Relaxed structures from a DFT study of interstitial Cu at the Frank partial of interstitial type in Si (Fd-3m)

They can include metastable forms and reference structures, such as a clean host or a free molecule. Learned potentials proposed many of the starting structures, and made any amorphous part.

The defect in the dipole's cell (CuSi624, charge +1), relaxed in r2SCAN:
625
Lattice="20.0514 -20.3168 -0.0005 20.2121 20.3168 -0.0013 0 0 15.3992" pbc="T T T"
Si 25.357 -12.396 0.02
Si 18.647 -9.759 0.018
Si 14.124 -9.15 0.004
Si 20.896 -9.013 0.039
Si 14.136 -6.762 0.042
Si 25.561 6.798 0.042
Si 18.798 9.021 0.038
Si 25.58 9.191 0.002
Si 21.045 9.772 0.016
Si 14.337 12.396 0.02
Si 25.371 -10.053 0.058
Si 27.656 -9.527 0.101
Si 27.652 -7.146 0.118
Si 20.916 -6.663 0.078
Si 29.921 -6.58 0.132
Si 23.195 -5.982 0.098
Si 16.37 -5.894 0.067
Si 23.231 -3.608 0.137
Si 16.381 -3.515 0.117
Si 11.798 -2.809 0.12
Si 18.658 -2.737 0.127
Si 21.033 2.75 0.125
Si 27.933 3.021 0.113
Si 23.311 3.536 0.114
Si 16.451 3.605 0.139
Si 23.328 5.917 0.063
Si 16.495 5.98 0.098
Si 9.777 6.559 0.131
Si 18.773 6.67 0.077
Si 12.041 7.139 0.118
Si 12.039 9.52 0.101
Si 14.322 10.053 0.057
Si 29.944 -4.188 0.183
Si 25.517 -2.911 0.166
Si 18.707 -0.366 0.19
Si 20.981 0.378 0.191
Si 14.164 2.895 0.166
Si 9.757 4.163 0.176
Si 25.489 -0.493 0.269
Si 14.173 0.474 0.279
Si 11.912 -0.293 0.425
Si 27.764 0.178 0.44
Si 8.298 -1.336 1.472
Si 31.382 1.352 1.482
Si 6.01 -1.134 1.597
Si 33.672 1.149 1.607
Si 35.853 -1.947 1.745
Si 33.746 -1.114 1.669
Si 5.95 1.127 1.655
Si 3.84 1.956 1.739
Si 37.803 1.982 1.732
Si 22.085 18.35 1.732
Si 19.739 -19.146 1.75
Si 17.562 -15.994 1.838
Si 6.384 -4.763 1.841
Si 8.502 -3.631 1.84
Si 31.194 3.657 1.838
Si 33.313 4.789 1.842
Si 22.129 16.009 1.835
Si 19.938 19.16 1.751
Si 24.117 -16.062 1.87
Si 19.757 -15.203 1.855
Si 26.442 -13.253 1.944
Si 13.087 -13.2 1.87
Si 19.754 -12.872 1.898
Si 15.269 -12.227 1.89
Si 21.989 -12.145 1.919
Si 15.274 -9.869 1.926
Si 10.81 -9.564 1.893
Si 17.502 -9.016 1.947
Si 10.854 -7.187 1.888
Si 33.333 -4.739 1.9
Si 35.626 -4.247 1.87
Si 6.361 4.738 1.898
Si 28.844 7.229 1.892
Si 22.195 9.034 1.944
Si 28.886 9.606 1.893
Si 24.421 9.894 1.924
Si 17.705 12.155 1.918
Si 24.43 12.251 1.886
Si 19.939 12.884 1.896
Si 26.612 13.229 1.866
Si 13.254 13.252 1.945
Si 19.935 15.216 1.853
Si 28.74 -10.444 2.03
Si 22.009 -9.81 1.961
Si 24.285 -9.186 1.985
Si 31.004 -7.504 2.043
Si 24.305 -6.823 2.02
Si 17.517 -6.655 1.988
Si 26.586 -6.209 2.045
Si 12.977 -6.026 1.971
Si 19.779 -5.883 2.007
Si 12.965 -3.591 2.035
Si 19.808 -3.52 2.048
Si 15.226 -2.734 2.049
Si 24.461 2.739 2.041
Si 19.883 3.531 2.047
Si 19.916 5.894 2.005
Si 26.726 6.054 1.965
Si 13.108 6.206 2.046
Si 22.178 6.671 1.985
Si 15.388 6.826 2.02
Si 8.694 7.494 2.041
Si 15.41 9.189 1.985
Si 17.684 9.819 1.959
Si 10.956 10.436 2.031
Si 26.621 -3.801 2.082
Si 28.901 -3.167 2.134
Si 22.096 -2.792 2.066
Si 22.12 -0.415 2.121
Si 17.568 0.423 2.123
Si 17.595 2.799 2.066
Si 10.791 3.156 2.135
Si 26.717 3.607 2.062
Si 13.07 3.8 2.082
Si 15.302 -0.34 2.176
Si 24.388 0.344 2.175
Si 10.875 0.72 2.425
Si 28.836 -0.729 2.456
Si 8.823 -0.066 3.335
Si 30.877 0.081 3.353
Si 5.033 -1.924 3.544
Si 32.543 -1.59 3.585
Si 2.877 -1.157 3.648
Si 7.148 1.597 3.576
Si 34.649 1.942 3.553
Si 20.752 -18.342 3.68
Si 36.846 -1.142 3.669
Si 2.839 1.156 3.663
Si 36.804 1.171 3.65
Si 18.931 18.354 3.682
Si 20.831 -16 3.776
Si 23.048 -15.263 3.797
Si 16.469 -15.225 3.768
Si 23.078 -12.95 3.841
Si 16.433 -12.903 3.81
Si 18.646 -12.098 3.827
Si 11.956 -10.225 3.817
Si 9.706 -6.534 3.803
Si 5.18 -4.213 3.756
Si 9.725 -4.145 3.788
Si 32.249 -3.876 3.819
Si 7.444 3.881 3.82
Si 29.971 4.174 3.786
Si 34.513 4.233 3.757
Si 29.993 6.565 3.803
Si 32.126 7.728 3.796
Si 25.582 9.184 3.849
Si 27.739 10.258 3.818
Si 21.05 12.112 3.825
Si 27.783 12.622 3.796
Si 23.262 12.922 3.807
Si 16.615 12.957 3.841
Si 23.225 15.244 3.765
Si 16.644 15.271 3.797
Si 18.86 16.012 3.774
Si 25.358 -12.394 3.869
Si 25.372 -10.051 3.907
Si 18.649 -9.757 3.868
Si 14.117 -9.16 3.854
Si 20.898 -9.01 3.888
Si 14.133 -6.769 3.892
Si 20.92 -6.66 3.928
Si 23.2 -5.974 3.948
Si 16.367 -5.897 3.916
Si 23.33 5.912 3.912
Si 16.495 5.98 3.948
Si 18.774 6.67 3.927
Si 25.564 6.789 3.89
Si 18.798 9.021 3.887
Si 21.046 9.771 3.866
Si 14.322 10.053 3.908
Si 14.338 12.396 3.871
Si 27.657 -9.524 3.951
Si 27.654 -7.142 3.967
Si 29.918 -6.564 3.979
Si 29.938 -4.167 4.026
Si 23.241 -3.598 3.987
Si 16.379 -3.518 3.967
Si 25.527 -2.891 4.015
Si 11.797 -2.809 3.97
Si 18.657 -2.738 3.977
Si 18.708 -0.367 4.039
Si 20.984 0.377 4.039
Si 21.037 2.749 3.974
Si 27.909 2.82 3.978
Si 14.165 2.894 4.016
Si 23.317 3.531 3.965
Si 16.451 3.604 3.988
Si 9.757 4.163 4.026
Si 9.777 6.559 3.981
Si 12.041 7.139 3.968
Si 12.039 9.52 3.952
Si 25.519 -0.469 4.127
Si 14.172 0.474 4.128
Si 11.912 -0.294 4.275
Si 27.777 0.303 4.282
Si 8.297 -1.336 5.322
Si 31.39 1.356 5.337
Si 6.009 -1.134 5.447
Si 33.739 -1.113 5.514
Si 5.946 1.127 5.506
Si 33.676 1.148 5.457
Si 19.743 -19.146 5.603
Si 35.847 -1.946 5.593
Si 3.835 1.956 5.591
Si 37.809 1.982 5.586
Si 22.086 18.351 5.583
Si 19.94 19.16 5.603
Si 24.117 -16.062 5.719
Si 17.562 -15.993 5.687
Si 19.756 -15.202 5.705
Si 13.083 -13.202 5.717
Si 19.755 -12.871 5.747
Si 15.266 -12.227 5.738
Si 10.809 -9.569 5.741
Si 10.854 -7.19 5.737
Si 6.383 -4.763 5.69
Si 33.332 -4.734 5.747
Si 35.626 -4.247 5.719
Si 8.502 -3.631 5.689
Si 31.192 3.655 5.688
Si 6.361 4.739 5.747
Si 33.309 4.788 5.69
Si 28.841 7.218 5.736
Si 28.887 9.598 5.739
Si 24.431 12.248 5.735
Si 19.939 12.884 5.746
Si 26.611 13.229 5.715
Si 19.936 15.215 5.703
Si 22.129 16.01 5.684
Si 26.442 -13.253 5.793
Si 21.99 -12.145 5.769
Si 15.273 -9.87 5.775
Si 22.01 -9.81 5.81
Si 24.285 -9.185 5.834
Si 17.502 -9.017 5.796
Si 17.517 -6.655 5.837
Si 12.976 -6.028 5.82
Si 26.723 6.049 5.817
Si 22.179 6.669 5.835
Si 22.195 9.032 5.794
Si 15.41 9.188 5.834
Si 17.685 9.818 5.809
Si 24.423 9.889 5.772
Si 17.706 12.154 5.768
Si 13.252 13.256 5.794
Si 28.74 -10.443 5.879
Si 31.002 -7.497 5.888
Si 24.306 -6.822 5.869
Si 26.586 -6.206 5.894
Si 19.779 -5.882 5.855
Si 26.622 -3.798 5.928
Si 12.965 -3.592 5.884
Si 19.81 -3.519 5.897
Si 22.097 -2.789 5.914
Si 15.225 -2.735 5.898
Si 24.47 2.746 5.897
Si 17.596 2.798 5.915
Si 19.884 3.53 5.896
Si 26.728 3.611 5.885
Si 13.07 3.799 5.931
Si 19.916 5.894 5.854
Si 13.108 6.205 5.896
Si 15.388 6.825 5.87
Si 8.694 7.494 5.89
Si 10.955 10.44 5.879
Si 28.9 -3.155 5.982
Si 22.122 -0.413 5.971
Si 15.301 -0.34 6.025
Si 17.567 0.422 5.971
Si 24.388 0.35 6.021
Si 10.791 3.156 5.985
Si 28.817 -0.716 6.278
Si 10.875 0.719 6.274
Si 8.823 -0.066 7.184
Si 30.862 0.078 7.194
Si 5.033 -1.923 7.395
Si 32.536 -1.587 7.431
Si 7.149 1.597 7.424
Si 34.651 1.943 7.404
Si 20.747 -18.342 7.536
Si 2.877 -1.157 7.499
Si 36.842 -1.142 7.517
Si 2.835 1.155 7.517
Si 36.804 1.171 7.501
Si 18.928 18.354 7.532
Si 20.831 -16.001 7.625
Si 23.048 -15.264 7.647
Si 16.469 -15.225 7.617
Si 5.179 -4.212 7.605
Si 9.726 -4.146 7.637
Si 29.967 4.174 7.633
Si 34.513 4.233 7.604
Si 29.991 6.565 7.65
Si 32.125 7.727 7.644
Si 27.783 12.62 7.643
Si 23.224 15.245 7.614
Si 16.645 15.271 7.646
Si 18.86 16.012 7.624
Si 23.078 -12.95 7.691
Si 16.433 -12.903 7.658
Si 25.357 -12.395 7.719
Si 18.645 -12.098 7.676
Si 11.956 -10.226 7.666
Si 18.649 -9.758 7.717
Si 14.117 -9.161 7.702
Si 20.897 -9.011 7.737
Si 14.132 -6.769 7.741
Si 9.706 -6.535 7.651
Si 32.249 -3.874 7.668
Si 7.444 3.881 7.669
Si 25.563 6.788 7.737
Si 18.798 9.021 7.737
Si 25.581 9.183 7.701
Si 21.045 9.771 7.715
Si 27.739 10.255 7.663
Si 21.05 12.112 7.674
Si 14.337 12.397 7.718
Si 23.261 12.924 7.654
Si 16.615 12.958 7.69
Si 25.372 -10.052 7.756
Si 27.657 -9.525 7.8
Si 27.653 -7.143 7.814
Si 20.92 -6.66 7.777
Si 29.917 -6.564 7.826
Si 23.199 -5.974 7.796
Si 16.367 -5.898 7.765
Si 23.239 -3.599 7.835
Si 16.379 -3.518 7.816
Si 11.797 -2.809 7.819
Si 18.656 -2.739 7.825
Si 21.035 2.749 7.826
Si 27.903 2.822 7.818
Si 23.315 3.532 7.814
Si 16.451 3.604 7.837
Si 23.329 5.913 7.764
Si 16.495 5.979 7.798
Si 9.777 6.559 7.83
Si 18.774 6.67 7.776
Si 12.041 7.138 7.816
Si 12.039 9.519 7.798
Si 14.322 10.054 7.756
Si 29.938 -4.167 7.867
Si 25.525 -2.891 7.86
Si 18.704 -0.367 7.888
Si 20.978 0.377 7.885
Si 14.165 2.894 7.865
Si 9.757 4.163 7.875
Si 25.514 -0.47 7.973
Si 14.173 0.473 7.978
Si 11.912 -0.294 8.124
Si 27.772 0.302 8.121
Si 8.298 -1.335 9.171
Si 31.385 1.356 9.179
Si 6.011 -1.134 9.297
Si 33.672 1.149 9.306
Si 35.842 -1.946 9.442
Si 33.733 -1.113 9.362
Si 5.95 1.127 9.355
Si 3.84 1.956 9.44
Si 37.793 1.981 9.444
Si 22.085 18.351 9.433
Si 19.732 -19.147 9.458
Si 17.562 -15.994 9.535
Si 6.384 -4.762 9.539
Si 8.502 -3.63 9.538
Si 31.197 3.656 9.529
Si 33.313 4.791 9.537
Si 22.129 16.009 9.534
Si 19.937 19.159 9.452
Si 24.117 -16.062 9.569
Si 19.757 -15.203 9.554
Si 26.441 -13.254 9.643
Si 13.086 -13.2 9.563
Si 19.754 -12.872 9.597
Si 15.268 -12.226 9.586
Si 21.989 -12.146 9.618
Si 15.274 -9.87 9.624
Si 10.81 -9.567 9.589
Si 17.502 -9.017 9.645
Si 10.855 -7.188 9.586
Si 33.333 -4.736 9.594
Si 35.627 -4.247 9.567
Si 6.361 4.738 9.597
Si 28.842 7.222 9.583
Si 22.194 9.034 9.643
Si 28.887 9.602 9.587
Si 24.419 9.898 9.617
Si 17.705 12.155 9.619
Si 24.429 12.254 9.583
Si 19.939 12.884 9.596
Si 26.612 13.23 9.562
Si 13.253 13.255 9.643
Si 19.935 15.216 9.553
Si 28.74 -10.445 9.727
Si 22.009 -9.811 9.659
Si 24.284 -9.187 9.683
Si 31.004 -7.506 9.731
Si 24.304 -6.824 9.717
Si 17.516 -6.656 9.686
Si 26.585 -6.21 9.742
Si 12.977 -6.027 9.669
Si 19.778 -5.884 9.704
Si 12.965 -3.591 9.734
Si 19.806 -3.521 9.746
Si 15.226 -2.735 9.748
Si 19.882 3.531 9.746
Si 26.719 3.609 9.722
Si 19.915 5.894 9.704
Si 26.724 6.054 9.669
Si 13.108 6.206 9.745
Si 22.177 6.672 9.684
Si 15.388 6.826 9.719
Si 8.694 7.493 9.739
Si 15.41 9.188 9.683
Si 17.684 9.819 9.659
Si 10.956 10.434 9.726
Si 26.619 -3.803 9.773
Si 28.9 -3.169 9.826
Si 22.093 -2.793 9.762
Si 22.109 -0.416 9.817
Si 17.567 0.422 9.821
Si 24.462 2.742 9.75
Si 17.594 2.798 9.765
Si 10.791 3.156 9.835
Si 13.07 3.799 9.781
Si 15.301 -0.34 9.875
Si 24.371 0.345 9.86
Si 28.837 -0.723 10.103
Si 10.876 0.719 10.124
Si 8.824 -0.066 11.034
Si 30.862 0.08 11.042
Si 5.034 -1.925 11.244
Si 32.529 -1.589 11.28
Si 2.879 -1.158 11.348
Si 7.15 1.597 11.274
Si 34.619 1.943 11.266
Si 20.754 -18.342 11.382
Si 36.839 -1.141 11.365
Si 2.84 1.155 11.364
Si 36.781 1.171 11.361
Si 18.926 18.356 11.382
Si 20.83 -16.001 11.475
Si 23.047 -15.264 11.497
Si 16.472 -15.225 11.465
Si 23.077 -12.951 11.54
Si 16.432 -12.903 11.507
Si 18.645 -12.099 11.525
Si 11.96 -10.217 11.515
Si 9.707 -6.533 11.5
Si 5.18 -4.213 11.455
Si 9.726 -4.144 11.486
Si 32.252 -3.879 11.517
Si 7.444 3.881 11.519
Si 29.993 4.204 11.477
Si 34.516 4.237 11.452
Si 30.004 6.59 11.497
Si 32.136 7.739 11.492
Si 25.577 9.199 11.544
Si 27.739 10.263 11.511
Si 21.05 12.113 11.524
Si 27.783 12.625 11.492
Si 23.262 12.923 11.506
Si 16.615 12.96 11.541
Si 23.225 15.244 11.465
Si 16.642 15.275 11.498
Si 18.858 16.013 11.474
Si 25.357 -12.397 11.569
Si 25.37 -10.054 11.606
Si 18.647 -9.759 11.567
Si 27.655 -9.529 11.649
Si 14.121 -9.156 11.552
Si 20.895 -9.014 11.587
Si 14.134 -6.766 11.591
Si 20.915 -6.664 11.626
Si 23.194 -5.983 11.646
Si 16.369 -5.896 11.615
Si 23.328 5.918 11.614
Si 16.494 5.98 11.648
Si 18.773 6.67 11.626
Si 25.555 6.811 11.576
Si 18.798 9.021 11.587
Si 12.039 9.52 11.649
Si 21.045 9.772 11.565
Si 14.323 10.052 11.606
Si 14.338 12.395 11.567
Si 27.651 -7.148 11.662
Si 29.919 -6.585 11.67
Si 29.945 -4.195 11.698
Si 23.227 -3.609 11.684
Si 16.38 -3.517 11.666
Si 25.512 -2.914 11.706
Si 11.798 -2.808 11.669
Si 18.657 -2.738 11.676
Si 18.705 -0.366 11.739
Si 20.979 0.378 11.737
Si 21.033 2.751 11.676
Si 14.164 2.894 11.715
Si 27.923 2.877 11.67
Si 23.311 3.536 11.664
Si 16.45 3.604 11.687
Si 9.757 4.163 11.725
Si 9.777 6.559 11.68
Si 12.041 7.139 11.667
Si 25.462 -0.497 11.816
Si 14.173 0.474 11.828
Si 27.718 0.209 11.925
Si 11.912 -0.293 11.974
Si 8.298 -1.336 13.021
Si 31.293 1.352 13.047
Si 6.011 -1.134 13.147
Si 33.722 -1.104 13.209
Si 5.95 1.127 13.205
Si 33.616 1.162 13.169
Si 19.741 -19.146 13.302
Si 35.837 -1.935 13.291
Si 3.84 1.956 13.289
Si 37.805 1.981 13.285
Si 22.086 18.35 13.282
Si 19.939 19.16 13.3
Si 24.117 -16.062 13.419
Si 17.561 -15.994 13.386
Si 19.756 -15.204 13.404
Si 13.088 -13.192 13.415
Si 19.753 -12.873 13.447
Si 15.271 -12.224 13.437
Si 10.814 -9.559 13.439
Si 10.856 -7.183 13.436
Si 6.384 -4.763 13.39
Si 33.332 -4.741 13.444
Si 35.622 -4.239 13.418
Si 8.502 -3.631 13.389
Si 31.203 3.678 13.383
Si 6.361 4.738 13.447
Si 33.324 4.798 13.388
Si 28.857 7.245 13.431
Si 28.889 9.618 13.436
Si 24.43 12.251 13.435
Si 19.939 12.885 13.446
Si 26.613 13.228 13.414
Si 19.935 15.216 13.403
Si 22.129 16.009 13.384
Si 26.441 -13.253 13.493
Si 21.987 -12.148 13.468
Si 15.275 -9.867 13.474
Si 22.006 -9.814 13.509
Si 24.282 -9.192 13.533
Si 17.503 -9.015 13.495
Si 17.517 -6.654 13.537
Si 12.978 -6.025 13.519
Si 26.724 6.113 13.504
Si 22.176 6.673 13.534
Si 22.194 9.035 13.494
Si 15.41 9.189 13.534
Si 17.684 9.819 13.509
Si 24.421 9.894 13.472
Si 17.705 12.155 13.468
Si 13.254 13.251 13.492
Si 28.74 -10.444 13.579
Si 31.004 -7.504 13.586
Si 24.298 -6.831 13.568
Si 26.579 -6.224 13.592
Si 19.779 -5.883 13.555
Si 26.6 -3.82 13.625
Si 12.965 -3.59 13.584
Si 19.808 -3.519 13.597
Si 22.096 -2.791 13.614
Si 15.226 -2.734 13.598
Si 17.593 2.799 13.615
Si 24.466 2.753 13.596
Si 19.881 3.531 13.596
Si 26.705 3.686 13.566
Si 13.07 3.8 13.631
Si 19.915 5.895 13.555
Si 13.108 6.206 13.595
Si 15.388 6.826 13.569
Si 8.694 7.493 13.59
Si 10.956 10.435 13.578
Si 28.896 -3.263 13.665
Si 22.115 -0.412 13.671
Si 15.301 -0.339 13.725
Si 17.568 0.423 13.672
Si 24.382 0.353 13.722
Si 10.791 3.156 13.685
Cu 28.36 1.499 13.793
Si 28.85 -0.868 14.045
Si 10.876 0.719 13.974
Si 8.824 -0.066 14.884
Si 30.868 0.038 14.918
Si 5.033 -1.924 15.094
Si 32.56 -1.607 15.139
Si 7.151 1.597 15.124
Si 34.636 1.944 15.099
Si 20.754 -18.342 15.231
Si 2.878 -1.158 15.197
Si 36.841 -1.141 15.215
Si 2.84 1.155 15.213
Si 36.795 1.172 15.195
Si 18.927 18.355 15.229
Si 20.831 -16.001 15.325
Si 23.047 -15.264 15.347
Si 16.471 -15.225 15.318
Si 5.18 -4.213 15.305
Si 9.726 -4.144 15.337
Si 34.515 4.235 15.307
Si 30.019 4.265 15.333
Si 32.148 7.756 15.346
Si 27.784 12.623 15.345
Si 23.225 15.244 15.315
Si 16.642 15.275 15.345
Si 18.858 16.013 15.323
Si 23.077 -12.951 15.391
Si 16.432 -12.903 15.359
Si 18.645 -12.099 15.376
Si 11.965 -10.205 15.367
Si 9.707 -6.534 15.352
Si 32.253 -3.89 15.368
Si 7.444 3.881 15.369
Si 30.017 6.631 15.354
Si 27.74 10.259 15.366
Si 21.05 12.113 15.374
Si 23.262 12.923 15.356
Si 16.614 12.96 15.389
